Relaxed structures: Fm-3m Cu(100) on Pm-3m KMgF3(100)

5 cells of Cu(100) on 2 of KMgF3(100), with [031] along [011]; the film is strained by −1.0% and −1.0% in the plane and +1.4% along its normal. The learned potential PET-MAD placed the film on the substrate, for up to three pairs of terminations. DFT then relaxed up to 6 Å on each side of the interface, with the rest of the substrate held and the rest of the film rigid, and the same atoms of each slab alone.

The interface (Cu35F30K10Mg10), relaxed in r2SCAN+rVV10:
85
Lattice="3.95 3.95 0 -3.95 3.95 0 0 0 44.8" pbc="T T F"
F 1.971 1.975 6.912
F 1.971 5.925 6.912
K -0.001 3.949 6.987
K 3.949 3.949 6.987
F -0.002 1.975 8.906
Mg 1.972 1.975 8.891
F -1.976 3.95 8.907
F 1.974 3.95 8.907
F -0.002 5.925 8.906
Mg 1.972 5.925 8.891
F 1.973 1.975 10.883
K -0.003 3.946 10.895
F 1.973 5.925 10.883
K -0.003 7.896 10.895
Mg -1.975 1.975 12.869
F 0 1.975 12.869
Mg 1.975 1.975 12.869
F -1.975 3.95 12.869
F 1.975 3.95 12.869
F 0 5.925 12.869
K 0 0 14.844
F -1.975 1.975 14.844
F 1.975 1.975 14.844
K 0 3.95 14.844
Mg -1.975 1.975 16.819
F 0 1.975 16.819
Mg 1.975 1.975 16.819
F -1.975 3.95 16.819
F 1.975 3.95 16.819
F 0 5.925 16.819
K 0 0 18.794
F -1.975 1.975 18.794
F 1.975 1.975 18.794
K 0 3.95 18.794
Mg -1.975 1.975 20.772
F 0.001 1.972 20.78
F 1.972 3.95 20.779
F -1.971 3.95 20.776
Mg -1.974 5.925 20.774
F 0 5.928 20.775
K 0.001 0.002 22.781
K 0.002 3.951 22.782
F -1.969 5.921 22.758
F 1.969 5.928 22.751
Mg -1.974 1.974 24.708
Mg 1.975 1.974 24.719
F -0.006 2.121 24.743
F 2.123 3.955 24.748
F -2.126 3.943 24.759
F 0.006 5.774 24.765
Cu -0.373 2.758 27.279
Cu -2.74 3.617 27.272
Cu 2.722 4.341 27.279
Cu 0.351 5.196 27.272
Cu 1.964 2.005 27.474
Cu -1.986 2.004 29.026
Cu 0.358 1.196 29.081
Cu 1.158 3.612 29.081
Cu -1.18 4.347 29.08
Cu -0.377 6.758 29.08
Cu 1.965 2.004 30.862
Cu -0.407 2.785 30.875
Cu -2.767 3.582 30.876
Cu 2.747 4.375 30.876
Cu 0.386 5.171 30.877
Cu 0.385 1.214 32.677
Cu -1.985 2.004 32.677
Cu 1.175 3.584 32.677
Cu -1.195 4.374 32.677
Cu -0.405 6.744 32.677
Cu 1.965 2.004 34.457
Cu -0.405 2.794 34.457
Cu -2.775 3.584 34.457
Cu 2.755 4.374 34.457
Cu 0.385 5.164 34.457
Cu 0.383 1.212 36.256
Cu -1.987 2.002 36.256
Cu 1.173 3.582 36.256
Cu -1.197 4.372 36.256
Cu -0.407 6.742 36.256
Cu 1.964 2.001 37.999
Cu -0.406 2.791 37.999
Cu -2.776 3.58 37.999
Cu 2.754 4.37 37.999
Cu 0.384 5.16 37.999

The strained slab of Fm-3m Cu(100) alone (Cu35), relaxed in r2SCAN+rVV10:
35
Lattice="3.95 3.95 0 -3.95 3.95 0 0 0 24" pbc="T T F"
Cu 1.966 2.004 6.64
Cu -0.404 2.794 6.641
Cu -2.774 3.585 6.641
Cu 2.756 4.374 6.64
Cu 0.385 5.164 6.641
Cu 0.385 1.215 8.395
Cu -1.985 2.005 8.394
Cu 1.176 3.585 8.395
Cu -1.194 4.375 8.395
Cu -0.405 6.745 8.395
Cu 1.966 2.005 10.199
Cu -0.404 2.795 10.199
Cu -2.774 3.585 10.199
Cu 2.756 4.375 10.199
Cu 0.386 5.165 10.199
Cu 0.386 1.215 12.002
Cu -1.984 2.005 12.002
Cu 1.176 3.585 12.002
Cu -1.194 4.375 12.002
Cu -0.404 6.745 12.002
Cu 1.966 2.006 13.781
Cu -0.404 2.796 13.781
Cu -2.774 3.586 13.781
Cu 2.756 4.375 13.781
Cu 0.386 5.165 13.781
Cu 0.385 1.213 15.58
Cu -1.985 2.003 15.58
Cu 1.175 3.583 15.58
Cu -1.195 4.373 15.58
Cu -0.405 6.743 15.58
Cu 1.966 2.002 17.323
Cu -0.404 2.792 17.323
Cu -2.775 3.582 17.323
Cu 2.756 4.372 17.323
Cu 0.386 5.162 17.323

The interface (Cu35F30K10Mg10), relaxed in r2SCAN+rVV10:
85
Lattice="3.95 3.95 0 -3.95 3.95 0 0 0 44.8" pbc="T T F"
F -0.003 1.976 6.778
F -1.984 3.95 6.778
F 1.966 3.95 6.778
F -0.003 5.926 6.778
Mg 1.971 1.976 6.887
Mg 1.971 5.926 6.887
F 1.974 1.975 8.826
K -0.003 3.949 8.772
K 3.947 3.949 8.772
F 1.974 5.925 8.826
Mg -1.974 1.976 10.807
F -0.002 1.975 10.799
Mg 1.976 1.976 10.807
F -1.979 3.951 10.8
F 1.971 3.95 10.8
F -0.002 5.925 10.799
K 0 0 12.788
F -1.975 1.975 12.788
F 1.975 1.975 12.788
K 0 3.95 12.788
Mg -1.975 1.975 14.763
F 0 1.975 14.763
Mg 1.975 1.975 14.763
F -1.975 3.95 14.763
F 1.975 3.95 14.763
F 0 5.925 14.763
K 0 0 16.738
F -1.975 1.975 16.738
F 1.975 1.975 16.738
K 0 3.95 16.738
Mg -1.975 1.975 18.713
F 0 1.975 18.713
Mg 1.975 1.975 18.713
F -1.975 3.95 18.713
F 1.975 3.95 18.713
F 0 5.925 18.713
K 0 0.001 20.681
F -1.975 1.975 20.691
F 1.976 1.977 20.689
K 0.001 3.951 20.681
F -0.004 1.976 22.645
F -1.974 3.948 22.644
F 1.975 3.956 22.648
F 0.005 5.927 22.647
Mg -1.974 1.978 22.688
Mg 1.976 1.976 22.678
K 0.001 0.003 24.527
K 0.001 3.952 24.527
F -1.976 5.923 24.632
F -1.972 1.984 24.691
Cu -1.961 2.037 27.319
Cu 0.42 1.25 27.497
Cu 1.201 3.609 27.503
Cu -1.171 4.419 27.499
Cu -0.39 6.778 27.505
Cu -0.399 2.823 29.21
Cu -2.744 3.601 29.211
Cu 2.775 4.428 29.212
Cu 0.427 5.204 29.213
Cu 1.989 2.038 29.25
Cu 0.408 1.246 31.022
Cu -1.96 2.039 31.027
Cu 1.197 3.621 31.022
Cu -1.167 4.407 31.022
Cu -0.378 6.782 31.022
Cu 1.99 2.039 32.829
Cu -0.38 2.829 32.829
Cu -2.75 3.619 32.829
Cu 2.78 4.409 32.829
Cu 0.41 5.199 32.829
Cu 0.41 1.25 34.609
Cu -1.96 2.04 34.609
Cu 1.2 3.62 34.609
Cu -1.17 4.41 34.609
Cu -0.38 6.779 34.609
Cu 1.988 2.037 36.408
Cu -0.382 2.827 36.408
Cu -2.752 3.617 36.408
Cu 2.778 4.407 36.408
Cu 0.408 5.197 36.408
Cu 0.409 1.246 38.151
Cu -1.961 2.036 38.151
Cu 1.199 3.616 38.151
Cu -1.171 4.406 38.151
Cu -0.381 6.776 38.151
